Relaxed point defects in Sr3V2O8 (R-3m)

Each is one defect in a periodic cell, named by the atoms that it adds and removes. Nearby atoms may have rearranged, and its site needn't be the most stable one. Unless it was free, the lattice is the bulk crystal's, which may come from another functional.

One interstitial H atom (HO48Sr18V12, charge +1), loosely relaxed in r2SCAN:
79
Lattice="-2.8046 -8.0962 6.7066 -8.4138 1.6192 6.7066 -8.4138 -1.6192 -6.7066" pbc="T T T"
O -9.744 -2.61 -4.719
Sr -8.469 -1.639 -2.703
O -5.311 -1.693 -2.184
O -9.925 -4.171 -2.138
O -7.082 -3.858 -2.092
O -11.001 -1.591 -1.929
V -5.6 -3.236 -1.511
V -11.196 -3.236 -1.446
O -2.966 -1.488 -0.252
O -11.083 -6.559 -0.225
O -8.127 -1.878 -0.221
O -14.011 -1.797 -0.209
H -7.173 -2.317 -0.084
Sr -8.596 -4.867 -0.006
Sr -5.439 -0.051 -0.034
O -11.024 -3.404 0.238
O -5.882 -2.915 0.182
V -2.831 -1.633 1.437
V -11.221 -6.486 1.469
V -14.016 -1.627 1.481
V -8.448 -1.607 1.533
O -6.925 -5.382 1.95
O -2.992 -3.274 1.933
O -9.727 -0.558 1.886
O -15.333 -5.84 2.024
O -12.531 -5.492 1.975
O -12.498 -1 2.007
O -15.325 -0.629 1.996
O -11.45 -8.087 2.062
O -9.73 -5.875 2.08
O -14.199 -3.211 2.135
O -8.709 -3.164 2.143
O -6.999 -0.967 2.126
O -4.128 -0.727 2.123
Sr -14.042 -8.118 2.641
Sr -8.452 -8.099 2.645
Sr -16.839 -3.261 2.631
Sr -5.561 -3.221 2.636
Sr -11.299 -3.268 2.664
Sr -8.385 -4.846 4.049
Sr -11.173 0.043 4.032
Sr -14.047 -4.899 4.068
Sr -2.839 -4.842 4.059
Sr -5.626 0.008 4.09
O -15.557 -7.424 4.586
O -4.31 -7.372 4.622
O -12.704 -7.124 4.64
O -7.126 -7.061 4.633
O -10.956 -4.924 4.595
O -7.134 -2.54 4.614
O -9.947 -2.218 4.623
O -9.932 -7.581 4.737
O -16.664 -4.84 4.693
O -5.45 -4.81 4.695
O -4.284 -2.249 4.702
O -8.296 0.023 4.678
O -12.74 -2.703 4.847
V -16.845 -6.471 5.221
V -11.2 -6.512 5.217
V -5.628 -6.442 5.222
V -8.45 -1.607 5.218
O -14.064 -5.022 6.487
O -8.508 -4.778 6.484
Sr -2.852 -8.015 6.695
Sr -14.161 -7.856 6.69
Sr -11.04 -3.403 6.698
Sr -5.698 -3.123 6.707
O -16.746 -6.579 6.915
O -5.647 -6.528 6.918
O -11.263 -6.405 6.91
O -8.456 -1.701 6.916
V -8.407 -4.885 8.179
V -14.065 -4.826 8.171
O -8.562 -6.524 8.69
O -12.564 -4.173 8.705
O -14.286 -6.4 8.831
O -9.717 -3.976 8.833
Sr -11.193 -6.415 9.334
O -9.917 -5.517 11.375

One interstitial H atom (HO48Sr18V12, charge -2, atomic moments summing to 0.9 μB), loosely relaxed in r2SCAN:
79
Lattice="-2.8046 -8.0962 6.7066 -8.4138 1.6192 6.7066 -8.4138 -1.6192 -6.7066" pbc="T T T"
O -9.742 -2.602 -4.756
Sr -8.356 -1.617 -2.676
O -9.884 -4.16 -2.159
O -10.972 -1.631 -2.073
O -7.061 -4.031 -2.043
O -5.632 -1.618 -1.928
V -11.156 -3.23 -1.483
V -5.663 -3.248 -1.397
O -13.307 -1.185 -0.315
O -11.285 -6.442 -0.226
O -8.353 -1.605 -0.238
O -3.096 -1.566 -0.189
Sr -14.013 -4.882 0.04
Sr -8.486 -4.88 0.008
Sr -11.169 -0.04 0.044
H -15.429 -2.377 0.05
O -10.955 -3.285 0.209
O -5.735 -3.322 0.301
V -13.946 -1.578 1.277
V -11.267 -6.476 1.48
V -8.351 -1.623 1.462
V -2.864 -1.638 1.496
O -11.309 -8.099 2.04
O -15.541 -5.58 1.981
O -13.918 -3.244 2.012
O -8.37 -3.242 2.035
O -15.313 -0.655 2.042
O -9.709 -0.75 2.045
O -12.682 -5.705 2.075
O -9.88 -5.656 2.059
O -7.053 -5.679 2.076
O -3.056 -3.246 2.068
O -6.934 -0.844 2.076
O -12.534 -0.832 2.199
O -4.119 -0.699 2.192
Sr -16.623 -3.124 2.45
Sr -8.327 -8.247 2.639
Sr -11.363 -3.152 2.605
Sr -14.056 -8.102 2.697
Sr -5.653 -3.249 2.708
Sr -2.744 -4.835 4.04
Sr -14.027 -4.804 4.056
Sr -8.502 -4.842 4.056
Sr -11.207 -0.056 4.098
Sr -5.728 -0.077 4.248
O -9.861 -2.422 4.508
O -6.933 -7.32 4.639
O -16.905 -4.861 4.562
O -12.56 -7.306 4.654
O -9.776 -7.291 4.656
O -4.132 -7.229 4.718
O -15.277 -7.071 4.685
O -11.209 -4.871 4.666
O -5.586 -4.849 4.685
O -12.679 -2.465 4.759
O -7.148 -2.544 4.795
O -4.269 -2.29 4.754
O -8.581 -0.044 4.798
V -16.773 -6.432 5.238
V -11.184 -6.494 5.254
V -5.577 -6.469 5.258
V -8.552 -1.691 5.378
O -8.477 -5.129 6.491
O -13.997 -4.804 6.491
Sr -8.294 -8.034 6.736
Sr -11.286 -3.289 6.736
Sr -19.543 -8.073 6.756
O -16.836 -6.232 6.932
O -11.224 -6.498 6.96
O -5.662 -6.471 6.962
O -9.105 -2.049 6.977
V -8.473 -4.92 8.186
V -14.054 -4.845 8.195
O -14.015 -6.469 8.764
O -9.952 -4.258 8.76
O -12.671 -4.052 8.819
O -8.328 -6.482 8.879
Sr -11.252 -6.516 9.391
O -9.701 -5.777 11.418

One interstitial H atom (HO48Sr18V12, atomic moments summing to 0.9 μB), loosely relaxed in r2SCAN:
79
Lattice="-2.8046 -8.0962 6.7066 -8.4138 1.6192 6.7066 -8.4138 -1.6192 -6.7066" pbc="T T T"
O -9.712 -2.641 -4.687
Sr -8.469 -1.669 -2.648
O -5.265 -1.709 -2.198
O -9.946 -4.189 -2.132
O -7.055 -3.895 -2.083
O -10.975 -1.589 -1.914
V -5.562 -3.258 -1.523
V -11.224 -3.237 -1.471
O -11.161 -6.645 -0.235
O -8.135 -2.017 -0.209
O -14.041 -1.813 -0.239
O -2.89 -1.445 -0.246
H -7.177 -2.372 -0.09
Sr -8.612 -4.759 0.028
Sr -5.465 -0.104 0.003
O -11.143 -3.459 0.211
O -5.753 -2.936 0.163
V -2.799 -1.632 1.441
V -11.232 -6.524 1.463
V -14.034 -1.635 1.453
V -8.509 -1.606 1.587
O -6.878 -5.292 1.92
O -3.003 -3.275 1.919
O -9.75 -0.41 1.946
O -9.708 -5.95 2.027
O -15.319 -5.792 2.024
O -12.518 -5.509 1.99
O -12.523 -1.004 1.981
O -6.956 -0.886 2.046
O -15.339 -0.649 2.002
O -11.469 -8.11 2.093
O -14.19 -3.216 2.118
O -4.081 -0.701 2.12
O -8.851 -3.213 2.167
Sr -16.832 -3.268 2.647
Sr -5.584 -3.15 2.613
Sr -14.05 -8.098 2.654
Sr -8.48 -8.133 2.663
Sr -11.307 -3.259 2.656
Sr -2.844 -4.882 4.041
Sr -8.367 -4.807 4.009
Sr -5.674 0.004 4.045
Sr -11.135 0.055 4.01
Sr -14.074 -4.887 4.083
O -10.895 -4.939 4.54
O -15.552 -7.421 4.594
O -4.325 -7.367 4.615
O -7.139 -2.526 4.612
O -4.312 -2.216 4.644
O -12.722 -7.074 4.668
O -7.147 -7.037 4.669
O -16.682 -4.85 4.748
O -5.446 -4.805 4.677
O -9.959 -2.207 4.692
O -8.3 0.029 4.712
O -9.966 -7.635 4.76
O -12.724 -2.75 4.815
V -16.854 -6.494 5.238
V -11.189 -6.499 5.204
V -5.634 -6.427 5.229
V -8.449 -1.601 5.246
O -14.056 -5.046 6.498
O -8.488 -4.701 6.466
Sr -2.875 -8.009 6.695
Sr -14.144 -7.845 6.742
Sr -11.043 -3.457 6.692
Sr -5.669 -3.099 6.689
O -16.773 -6.676 6.926
O -5.615 -6.491 6.929
O -11.216 -6.279 6.886
O -8.399 -1.683 6.945
V -14.069 -4.807 8.18
V -8.383 -4.842 8.158
O -8.499 -6.479 8.663
O -12.537 -4.231 8.713
O -9.696 -3.948 8.828
O -14.397 -6.353 8.854
Sr -11.157 -6.485 9.299
O -9.913 -5.535 11.352

One O vacancy (O47Sr18V12, charge +2), relaxed in r2SCAN:
77
Lattice="-2.8046 -8.0962 6.7066 -8.4138 1.6192 6.7066 -8.4138 -1.6192 -6.7066" pbc="T T T"
O -9.879 -2.256 -4.783
Sr -8.536 -1.683 -2.634
O -11.415 -1.686 -2.185
O -6.979 -3.888 -2.094
O -5.443 -1.449 -1.976
O -9.811 -3.973 -1.924
V -5.565 -3.111 -1.477
V -11.293 -3.235 -1.441
O -11.957 -7.184 -0.383
O -2.803 -1.912 -0.231
O -14.179 -1.629 -0.212
O -8.397 -1.632 -0.205
Sr -8.148 -4.765 -0.01
Sr -16.574 -0.166 -0.003
Sr -11.141 -0.188 -0.031
O -5.62 -3.246 0.221
O -11.344 -2.909 0.22
V -11.447 -6.621 1.299
O -10.195 -5.498 1.42
V -2.803 -1.621 1.439
V -8.398 -1.658 1.497
V -14.008 -1.616 1.49
O -12.851 -5.958 1.979
O -4.29 -0.946 2.009
O -12.678 -0.668 1.995
O -11.06 -8.043 2.124
O -4.377 -5.524 2.143
O -8.237 -3.285 2.057
O -13.865 -3.228 2.085
O -2.637 -3.181 2.148
O -9.878 -1.009 2.07
O -15.436 -0.884 2.125
O -7.1 -0.685 2.068
O -7.202 -5.99 2.244
O -15.601 -5.443 2.184
Sr -8.502 -8.179 2.579
Sr -14.162 -8.147 2.635
Sr -11.228 -3.267 2.601
Sr -16.797 -3.173 2.667
Sr -5.543 -3.201 2.671
Sr -2.648 -4.741 4.048
Sr -5.69 0.041 4.043
Sr -14.021 -4.851 4.141
Sr -8.382 -4.745 4.129
Sr -11.18 -0.076 4.052
O -4.584 -7.47 4.602
O -9.572 -6.997 4.562
O -11.412 -4.873 4.635
O -12.611 -2.33 4.627
O -7.009 -2.33 4.595
O -8.514 0.015 4.627
O -12.438 -7.48 4.662
O -16.969 -4.823 4.742
O -9.795 -2.501 4.697
O -15.391 -7.178 4.767
O -5.866 -4.981 4.783
O -4.172 -2.666 4.81
V -16.894 -6.475 5.24
V -11.12 -6.484 5.172
V -8.434 -1.592 5.222
V -5.121 -6.246 5.628
O -8.286 -4.678 6.537
O -14.255 -4.618 6.566
Sr -11.334 -3.098 6.724
Sr -5.932 -3.031 6.749
Sr -8.527 -8.005 6.806
O -6.121 -6.851 6.835
O -17.172 -6.593 6.91
O -11.001 -6.534 6.865
O -8.272 -1.562 6.926
V -8.462 -4.772 8.222
V -14.107 -4.856 8.252
O -13.825 -6.51 8.602
O -9.978 -4.124 8.703
O -8.311 -6.399 8.785
Sr -11.294 -6.43 9.283
O -9.822 -5.69 11.25

One O vacancy (O47Sr18V12, charge +1, atomic moments summing to 0.9 μB), loosely relaxed in r2SCAN:
77
Lattice="-2.8046 -8.0962 6.7066 -8.4138 1.6192 6.7066 -8.4138 -1.6192 -6.7066" pbc="T T T"
O -9.887 -2.324 -4.775
Sr -8.507 -1.645 -2.663
O -11.383 -1.667 -2.199
O -6.983 -3.92 -2.083
O -5.48 -1.467 -1.984
O -9.81 -3.988 -1.932
V -11.275 -3.217 -1.453
V -5.579 -3.13 -1.469
O -12.025 -7.25 -0.356
O -2.833 -1.924 -0.235
O -14.134 -1.605 -0.225
O -8.348 -1.587 -0.226
Sr -8.181 -4.803 0.025
Sr -11.178 -0.157 -0.038
Sr -16.608 -0.106 0.034
O -5.624 -3.259 0.231
O -11.292 -2.907 0.212
V -11.383 -6.567 1.348
V -2.832 -1.651 1.438
V -14.004 -1.609 1.483
V -8.385 -1.627 1.476
O -10.05 -5.488 1.694
O -12.862 -5.862 1.934
O -8.204 -3.249 2.041
O -9.871 -0.988 2.044
O -4.306 -0.956 2.015
O -12.685 -0.658 2.009
O -11.033 -8.133 2.069
O -15.614 -5.436 2.15
O -13.852 -3.219 2.066
O -15.449 -0.921 2.114
O -7.107 -0.65 2.078
O -7.162 -5.973 2.237
O -2.695 -3.212 2.153
Sr -14.099 -8.117 2.575
Sr -8.561 -8.129 2.574
Sr -11.22 -3.297 2.59
Sr -16.824 -3.168 2.664
Sr -5.55 -3.245 2.691
Sr -11.188 -0.088 4.041
Sr -5.661 0.041 4.032
Sr -14.008 -4.85 4.091
Sr -8.421 -4.757 4.085
Sr -2.68 -4.765 4.086
O -4.604 -7.477 4.575
O -9.591 -7.021 4.62
O -12.622 -2.344 4.632
O -7.001 -2.306 4.596
O -8.526 0.026 4.648
O -12.461 -7.441 4.672
O -15.384 -7.178 4.698
O -11.39 -4.856 4.661
O -16.968 -4.818 4.726
O -9.792 -2.49 4.671
O -5.863 -4.953 4.783
O -4.171 -2.63 4.81
V -16.871 -6.47 5.214
V -11.137 -6.47 5.204
V -8.434 -1.586 5.223
V -5.146 -6.264 5.624
O -14.225 -4.67 6.547
O -8.376 -4.684 6.518
Sr -11.314 -3.137 6.718
Sr -5.9 -3.057 6.747
Sr -8.528 -8.02 6.812
O -6.181 -6.876 6.813
O -17.043 -6.569 6.895
O -11.058 -6.493 6.898
O -8.303 -1.577 6.928
V -14.087 -4.882 8.238
V -8.479 -4.77 8.21
O -13.833 -6.533 8.613
O -9.98 -4.118 8.734
O -8.328 -6.393 8.781
O -12.762 -3.946 8.833
Sr -11.293 -6.437 9.318
O -9.831 -5.68 11.282

N in place of one O atom (NO47Sr18V12, charge -1), relaxed in r2SCAN:
78
Lattice="-2.8046 -8.0962 6.7066 -8.4138 1.6192 6.7066 -8.4138 -1.6192 -6.7066" pbc="T T T"
O -9.897 -2.279 -4.72
Sr -8.403 -1.629 -2.627
O -6.916 -4.188 -2.064
O -9.77 -3.914 -2.06
O -11.438 -1.659 -2.116
O -5.786 -1.631 -2.069
V -11.254 -3.253 -1.488
V -5.601 -3.237 -1.482
O -11.276 -6.662 -0.233
O -14.01 -1.685 -0.247
O -2.929 -1.619 -0.238
N -8.478 -1.673 -0.148
Sr -11.136 -9.538 -0.007
Sr -8.394 -4.591 0.038
Sr -11.047 -0.224 0.025
Sr -5.602 -0.103 0.029
O -5.614 -3.227 0.218
O -11.241 -3.149 0.208
V -14.018 -1.623 1.449
V -2.796 -1.643 1.449
V -11.259 -6.47 1.454
V -8.387 -1.609 1.528
O -12.781 -5.862 1.988
O -7.161 -5.917 1.959
O -9.988 -5.423 1.958
O -2.55 -3.264 1.989
O -15.502 -0.956 2.023
O -12.713 -0.655 2.021
O -7.072 -0.542 2.041
O -11.035 -8.041 2.129
O -15.582 -5.459 2.128
O -4.376 -5.468 2.129
O -8.148 -3.255 2.135
O -13.832 -3.223 2.062
O -9.913 -0.968 2.148
O -4.278 -1.042 2.09
Sr -13.999 -8.108 2.643
Sr -8.407 -8.116 2.625
Sr -11.202 -3.189 2.645
Sr -16.823 -3.211 2.656
Sr -5.627 -3.23 2.67
Sr -8.431 -4.857 4.046
Sr -5.621 0.017 4.028
Sr -14.032 -4.865 4.064
Sr -2.773 -4.863 4.054
Sr -11.212 0.008 4.058
O -6.886 -7.477 4.623
O -4.113 -7.085 4.626
O -11.405 -4.883 4.565
O -6.935 -2.197 4.617
O -12.489 -7.474 4.677
O -9.684 -7.092 4.682
O -17.014 -4.86 4.744
O -5.877 -4.866 4.684
O -4.124 -2.651 4.699
O -12.528 -2.268 4.655
O -15.289 -7.087 4.77
O -9.723 -2.596 4.762
O -8.653 0.025 4.78
V -11.199 -6.465 5.212
V -5.616 -6.484 5.225
V -16.832 -6.493 5.259
V -8.41 -1.605 5.28
O -8.289 -4.773 6.493
O -13.853 -4.682 6.468
Sr -11.336 -3.36 6.709
Sr -5.788 -3.185 6.71
O -17.057 -6.638 6.937
O -5.607 -6.556 6.921
O -11.207 -6.305 6.902
O -8.226 -1.701 6.966
V -8.403 -4.851 8.185
V -14.024 -4.842 8.153
O -13.809 -6.473 8.654
O -8.112 -6.46 8.719
O -9.943 -4.29 8.723
Sr -11.243 -6.527 9.335
O -9.671 -5.833 11.261

N in place of one O atom (NO47Sr18V12, charge +1), loosely relaxed in r2SCAN:
78
Lattice="-2.8046 -8.0962 6.7066 -8.4138 1.6192 6.7066 -8.4138 -1.6192 -6.7066" pbc="T T T"
O -9.941 -2.236 -4.742
Sr -8.41 -1.632 -2.685
O -9.791 -3.927 -2.254
O -11.422 -1.658 -2.191
O -5.886 -1.614 -1.975
O -12.417 -4.204 -1.621
V -11.094 -3.166 -1.49
V -5.677 -3.249 -1.467
O -11.216 -6.749 -0.222
N -9.225 -2.042 -0.186
O -13.629 -1.525 -0.223
O -3.116 -1.487 -0.181
Sr -11.152 -9.506 0.003
Sr -8.265 -4.816 0.016
O -5.951 -3.36 0.21
O -10.444 -2.798 0.201
V -11.223 -6.487 1.456
V -8.548 -1.679 1.49
V -13.929 -1.619 1.453
V -2.85 -1.624 1.489
O -7.204 -0.641 1.606
O -9.986 -5.386 1.922
O -2.551 -3.263 1.922
O -15.47 -0.997 1.919
O -12.76 -5.897 1.962
O -7.141 -5.862 2.049
O -13.708 -3.253 1.968
O -15.569 -5.526 2.134
O -4.353 -5.49 2.061
O -10.958 -8.043 2.158
O -8.241 -3.222 2.19
O -4.335 -1.109 2.202
O -12.695 -0.673 2.183
O -9.877 -0.944 2.276
Sr -14.005 -8.051 2.627
Sr -5.667 -3.271 2.614
Sr -16.817 -3.25 2.565
Sr -8.394 -8.138 2.663
Sr -11.195 -3.187 2.713
Sr -14.02 -4.836 4.036
Sr -8.456 -4.91 4.071
Sr -2.774 -4.836 4.066
Sr -5.598 0.039 4.085
Sr -11.207 0.03 4.15
O -11.425 -4.894 4.545
O -15.339 -2.568 4.52
O -6.871 -2.152 4.526
O -6.889 -7.415 4.579
O -4.113 -7.095 4.646
O -5.812 -4.823 4.64
O -12.492 -7.512 4.711
O -15.303 -7.088 4.659
O -17.024 -4.845 4.719
O -9.703 -7.095 4.763
O -9.688 -2.604 4.771
O -12.556 -2.259 4.77
O -8.611 0.026 4.793
V -16.805 -6.471 5.242
V -11.232 -6.465 5.237
V -5.608 -6.443 5.191
V -8.349 -1.617 5.235
O -14.062 -4.802 6.475
O -8.324 -4.834 6.524
Sr -14.105 -8.072 6.712
Sr -8.157 -8.045 6.7
Sr -11.269 -3.437 6.71
Sr -5.868 -3.315 6.721
O -16.816 -6.571 6.94
O -5.722 -6.487 6.889
O -11.314 -6.232 6.918
O -8.081 -1.752 6.905
V -14.051 -4.857 8.176
V -8.424 -4.892 8.222
O -13.846 -6.477 8.723
O -8.2 -6.513 8.765
O -9.934 -4.278 8.765
Sr -11.254 -6.521 9.337
O -9.677 -5.827 11.338

N in place of one O atom (NO47Sr18V12, charge +3), loosely relaxed in r2SCAN:
78
Lattice="-2.8046 -8.0962 6.7066 -8.4138 1.6192 6.7066 -8.4138 -1.6192 -6.7066" pbc="T T T"
O -9.814 -2.451 -4.603
Sr -8.421 -1.7 -2.625
O -7.015 -4.048 -2.12
O -5.581 -1.605 -2.038
O -9.854 -4.185 -1.947
O -11.103 -1.647 -1.881
V -11.244 -3.307 -1.451
V -5.613 -3.245 -1.53
O -11.925 -6.788 -0.322
O -8.139 -1.579 -0.262
O -14.158 -1.659 -0.224
O -2.643 -1.671 -0.237
Sr -14.003 -4.504 -0.055
Sr -8.151 -4.931 -0.03
Sr -5.843 -0.07 -0.028
O -11.557 -3.534 0.208
O -5.567 -3.416 0.169
V -8.408 -1.635 1.414
V -11.346 -6.498 1.457
V -14.046 -1.599 1.485
V -2.787 -1.617 1.451
O -9.87 -5.714 1.74
O -8.407 -3.273 1.944
O -9.875 -0.889 1.882
O -4.212 -0.774 1.939
O -15.348 -5.729 2.043
O -2.822 -3.245 2.03
O -12.615 -0.809 1.989
O -11.297 -8.035 2.134
O -6.996 -5.731 2.141
O -14.063 -3.21 2.084
O -7.069 -0.793 2.105
O -15.392 -0.737 2.105
O -12.568 -5.605 2.191
Sr -8.404 -8.102 2.602
Sr -16.83 -3.3 2.582
Sr -11.285 -3.19 2.557
Sr -5.655 -3.167 2.569
Sr -14.007 -8.176 2.857
Sr -8.622 -4.726 3.941
Sr -2.785 -4.771 3.997
Sr -5.573 -0.049 4.033
Sr -14.025 -4.841 4.112
Sr -11.266 -0.078 4.061
O -9.741 -7.175 4.497
O -5.639 -4.782 4.508
O -4.226 -2.344 4.501
O -16.838 -4.902 4.599
O -12.633 -2.415 4.563
O -7.039 -2.337 4.588
O -8.616 0.059 4.565
O -15.616 -7.434 4.652
O -6.696 -7.418 4.749
O -12.627 -7.23 4.732
O -11.18 -4.822 4.67
O -9.809 -2.485 4.687
V -16.978 -6.512 5.177
V -11.151 -6.459 5.186
V -8.45 -1.555 5.178
V -6.116 -6.042 5.501
N -4.3 -6.389 6.268
O -7.686 -5.283 6.285
O -14.039 -4.92 6.569
Sr -14.121 -7.969 6.695
Sr -11.405 -3.135 6.679
Sr -8.294 1.317 6.754
O -16.993 -6.502 6.877
O -10.9 -6.547 6.865
O -8.289 -1.462 6.873
O -5.351 -6.282 7.177
V -8.213 -4.932 8.01
V -13.986 -4.899 8.282
O -9.604 -3.997 8.266
O -13.975 -6.518 8.836
O -8.409 -6.438 8.765
O -12.513 -4.182 8.834
Sr -11.158 -6.524 9.227
O -10.074 -5.521 11.299

N in place of one O atom (NO47Sr18V12, atomic moments summing to 0.7 μB), loosely relaxed in r2SCAN:
78
Lattice="-2.8046 -8.0962 6.7066 -8.4138 1.6192 6.7066 -8.4138 -1.6192 -6.7066" pbc="T T T"
O -9.912 -2.263 -4.741
Sr -8.419 -1.643 -2.712
O -6.928 -4.187 -2.085
O -9.762 -3.917 -2.115
O -11.417 -1.653 -2.128
O -5.839 -1.614 -2.018
V -11.198 -3.228 -1.474
V -5.642 -3.232 -1.457
O -11.227 -6.65 -0.226
N -8.648 -1.751 -0.2
O -13.903 -1.666 -0.24
O -3.024 -1.557 -0.221
Sr -11.133 -9.532 -0.009
Sr -8.385 -4.687 0.024
Sr -11.144 -0.164 0.007
O -5.735 -3.259 0.241
O -11.011 -3.064 0.222
V -11.24 -6.465 1.46
V -13.997 -1.622 1.456
V -2.819 -1.631 1.462
V -8.431 -1.634 1.561
O -7.119 -0.588 1.923
O -7.149 -5.894 1.998
O -12.758 -5.837 1.979
O -9.963 -5.437 1.986
O -2.572 -3.259 1.969
O -15.5 -0.967 1.988
O -11.034 -8.045 2.121
O -15.563 -5.495 2.123
O -4.356 -5.497 2.125
O -13.815 -3.228 2.054
O -4.297 -1.047 2.128
O -12.709 -0.658 2.068
O -8.178 -3.242 2.154
O -9.905 -1 2.189
Sr -13.999 -8.069 2.643
Sr -8.409 -8.112 2.64
Sr -16.82 -3.235 2.631
Sr -11.24 -3.225 2.661
Sr -5.606 -3.25 2.68
Sr -5.602 0.019 4.045
Sr -14.036 -4.853 4.073
Sr -8.448 -4.873 4.064
Sr -2.76 -4.828 4.068
Sr -11.228 -0.006 4.085
O -6.866 -7.458 4.583
O -11.409 -4.887 4.588
O -6.929 -2.168 4.581
O -12.486 -7.484 4.675
O -15.288 -7.101 4.742
O -9.683 -7.097 4.72
O -4.09 -7.049 4.651
O -16.996 -4.86 4.736
O -5.872 -4.841 4.687
O -12.553 -2.253 4.704
O -9.724 -2.594 4.759
O -4.097 -2.628 4.797
O -8.667 0.03 4.765
V -11.207 -6.475 5.232
V -5.607 -6.461 5.209
V -16.818 -6.493 5.256
V -8.408 -1.601 5.261
O -8.316 -4.813 6.507
O -13.912 -4.717 6.481
Sr -8.188 -8.089 6.702
Sr -11.329 -3.384 6.712
Sr -5.812 -3.186 6.709
O -16.983 -6.618 6.941
O -5.688 -6.562 6.906
O -11.253 -6.329 6.921
O -8.196 -1.701 6.942
V -14.031 -4.854 8.171
V -8.411 -4.865 8.201
O -13.819 -6.486 8.678
O -8.157 -6.481 8.743
O -9.932 -4.265 8.743
Sr -11.251 -6.477 9.353
O -9.667 -5.836 11.288

N in place of one O atom (NO47Sr18V12, charge +2, atomic moments summing to 0.7 μB), loosely relaxed in r2SCAN:
78
Lattice="-2.8046 -8.0962 6.7066 -8.4138 1.6192 6.7066 -8.4138 -1.6192 -6.7066" pbc="T T T"
O -9.765 -2.606 -4.669
Sr -8.374 -1.637 -2.668
O -7.084 -3.95 -2.086
O -10.959 -1.646 -2.053
O -5.556 -1.602 -2.057
O -9.868 -4.248 -1.902
V -11.187 -3.243 -1.464
V -5.642 -3.223 -1.504
O -8.273 -1.534 -0.253
O -11.582 -6.229 -0.192
O -2.836 -1.839 -0.223
O -14.088 -1.536 -0.194
Sr -8.219 -4.979 -0.016
Sr -13.78 -4.632 0.017
Sr -11.333 -0.093 -0.017
Sr -5.885 -0.125 -0.014
Sr -16.6 -0.217 0.073
O -5.63 -3.262 0.202
O -11.461 -3.132 0.216
V -8.444 -1.624 1.435
V -11.271 -6.409 1.474
V -2.83 -1.672 1.468
V -14.037 -1.614 1.514
O -15.19 -5.987 1.95
O -9.72 -5.798 1.923
O -11.422 -8.051 1.98
O -8.568 -3.258 1.956
O -9.813 -0.752 1.979
O -4.172 -0.717 1.985
O -6.869 -5.542 2.121
O -2.957 -3.275 2.11
O -14.236 -3.234 2.054
O -12.557 -0.959 2.07
O -7.02 -0.915 2.105
O -15.306 -0.632 2.116
O -12.473 -5.434 2.214
Sr -8.451 -8.056 2.543
Sr -16.888 -3.267 2.59
Sr -11.236 -3.172 2.626
Sr -5.673 -3.178 2.622
Sr -13.946 -8.139 2.785
Sr -8.62 -4.71 3.971
Sr -5.583 -0.07 4.048
Sr -14.008 -4.815 4.099
Sr -2.886 -4.783 4.149
Sr -11.295 -0.019 4.066
O -9.903 -7.355 4.504
O -6.935 -7.342 4.451
O -16.625 -4.922 4.49
O -15.636 -7.548 4.641
O -5.58 -4.809 4.614
O -12.697 -2.475 4.596
O -4.221 -2.279 4.577
O -8.501 0.088 4.576
O -11.061 -4.831 4.742
O -9.824 -2.403 4.717
O -7.039 -2.385 4.69
O -12.738 -7.102 4.772
V -16.908 -6.49 5.124
V -11.192 -6.476 5.225
V -8.433 -1.522 5.223
V -6.203 -6.168 5.386
N -4.676 -7.068 6.019
O -7.751 -5.465 6.267
O -13.91 -4.676 6.555
Sr -11.424 -3.115 6.696
O -16.902 -6.352 6.818
O -10.914 -6.608 6.896
O -8.339 -1.324 6.902
O -5.47 -6.738 7.034
V -8.19 -5.005 7.974
O -9.451 -3.892 8.151
V -13.96 -4.864 8.251
O -14.177 -6.511 8.678
O -8.575 -6.455 8.774
O -12.447 -4.334 8.912
Sr -11.141 -6.529 9.253
O -10.061 -5.415 11.311

One V vacancy (O48Sr18V11, net moment 1 μB), relaxed in r2SCAN:
77
Lattice="-2.8046 -8.0962 6.7066 -11.2184 -6.477 13.4131 -8.4138 -1.6192 -6.7066" pbc="T T T"
O -9.812 -2.503 -4.684
O -7.092 -3.872 -2.076
O -5.443 -1.646 -2.091
O -9.936 -4.328 -1.992
V -5.626 -3.218 -1.45
O -11.202 -6.58 -0.173
O -2.804 -1.775 -0.221
Sr -8.304 -4.965 -0.095
Sr -11.262 -9.474 0.062
O -5.77 -3.072 0.24
V -11.156 -6.392 1.506
V -2.836 -1.659 1.455
O -15.335 -5.858 2.002
O -12.548 -5.572 2.049
O -9.785 -5.449 2.009
O -6.971 -5.484 2.135
O -2.839 -3.259 2.058
O -11.123 -7.975 2.165
Sr -14.104 -8.162 2.716
Sr -8.355 -8.149 2.665
Sr -5.492 -3.324 2.654
Sr -11.194 -9.753 3.988
Sr -2.794 -4.894 4.121
Sr -8.388 -4.999 4.185
O -4.274 -7.361 4.627
O -12.678 -7.156 4.616
O -11.113 -4.848 4.637
O -13.759 -9.807 4.713
O -9.853 -7.327 4.698
O -15.483 -7.511 4.832
O -7.064 -7.19 4.801
O -5.513 -4.876 4.817
V -11.239 -6.448 5.21
V -14.032 -11.416 5.252
V -5.588 -6.512 5.336
O -11.045 -9.391 6.401
O -16.84 -9.991 6.511
O -8.565 -4.954 6.531
Sr -16.757 -12.794 6.72
O -11.817 -10.429 6.845
Sr -13.429 -8.341 6.846
Sr -8.739 -8.308 6.804
O -14.306 -11.542 6.918
O -11.368 -6.388 6.894
O -5.384 -6.644 7.011
V -16.744 -9.749 8.173
V -8.406 -4.93 8.208
O -15.208 -9.103 8.675
O -7.088 -8.977 8.714
O -18.047 -8.749 8.675
O -8.478 -6.545 8.785
O -16.936 -11.303 8.865
O -10.552 -8.625 8.881
O -11.986 -8.652 9.001
Sr -19.653 -11.395 9.339
Sr -14.074 -11.373 9.347
Sr -11.21 -6.336 9.33
Sr -16.818 -12.984 10.802
Sr -13.856 -8.097 10.781
Sr -8.608 -8.12 10.823
O -9.88 -10.602 11.241
O -19.396 -13.039 11.301
O -12.664 -10.449 11.284
O -7.054 -10.416 11.269
O -15.522 -10.669 11.484
O -11.135 -8.123 11.697
V -19.583 -14.604 12.001
V -11.224 -9.799 11.962
O -17.025 -12.763 13.219
Sr -13.867 -11.352 13.415
O -11.244 -10.123 13.63
O -19.714 -14.388 13.675
V -16.885 -12.892 14.891
O -16.94 -14.525 15.423
O -15.435 -12.143 15.422
O -12.548 -12.145 15.545
O -12.627 -13.695 18.132
